Relaxed crystal structures

Cu2MnGeO4 (Pmn21), relaxed in r2SCAN+U:
{"group": "Pmn2_1", "cell": {"a": 6.588, "b": 5.62, "c": 5.282}, "sites": [["Cu", "4b", 0.2763, 0.3581, 0], ["Mn", "2a", 0, 0.1959, 0.5151], ["Ge", "2a", 0, 0.8507, 0.0135], ["O", "4b", 0.2162, 0.6991, 0.9004], ["O", "2a", 0, 0.1451, 0.9021], ["O", "2a", 0, 0.8567, 0.348]]}

Cu2ZnMn(AsO4)2 (C2/m), relaxed in HSE06:
{"group": "C2/m", "cell": {"a": 8.809, "b": 5.674, "c": 6.432, "beta": 90.05}, "sites": [["Mn", "2a", 0, 0, 0], ["Zn", "2c", 0, 0, 0.5], ["As", "4i", 0.3499, 0, 0.2588], ["Cu", "4i", 0.6889, 0, 0.244], ["O", "4i", 0.2402, 0, 0.0452], ["O", "4i", 0.2351, 0, 0.467], ["O", "8j", 0.4693, 0.2376, 0.2577]]}

Cu4ZnMn2O8Te (C2/m), relaxed in r2SCAN+U:
{"group": "C2/m", "cell": {"a": 11.069, "b": 6.459, "c": 6.111, "beta": 110.64}, "sites": [["Te", "2a", 0, 0, 0], ["Zn", "2b", 0, 0.5, 0], ["Mn", "4e", 0.25, 0.25, 0], ["Cu", "4i", 0.2404, 0, 0.5216], ["Cu", "4h", 0, 0.202, 0.5], ["O", "4i", 0.1819, 0, 0.1925], ["O", "4i", 0.3106, 0, 0.8426], ["O", "8j", 0.9603, 0.2199, 0.1806]]}

Cu2ZnMn(AsO4)2 (P1), relaxed in r2SCAN+U:
{"group": "P1", "cell": {"a": 6.347, "b": 5.759, "c": 5.257, "alpha": 91.97, "beta": 91.1, "gamma": 89.98}, "sites": [["Mn", "1a", 0, 0.1765, 0.498], ["Zn", "1a", 0.497, 0.8194, 0.9654], ["As", "1a", -0.0032, 0.825, -0.007], ["As", "1a", 0.4967, 0.1526, 0.4784], ["Cu", "1a", 0.2528, 0.3373, 0.9773], ["Cu", "1a", 0.7491, 0.6544, 0.4725], ["O", "1a", 0.217, 0.6737, 0.9038], ["O", "1a", 0.7755, 0.688, 0.8755], ["O", "1a", 0.2809, 0.294, 0.3709], ["O", "1a", 0.7125, 0.3108, 0.4141], ["O", "1a", 0.0102, 0.094, 0.8748], ["O", "1a", 0.5156, 0.8854, 0.3348], ["O", "1a", -0.0145, 0.8494, 0.3138], ["O", "1a", 0.4758, 0.1198, 0.7964]]}
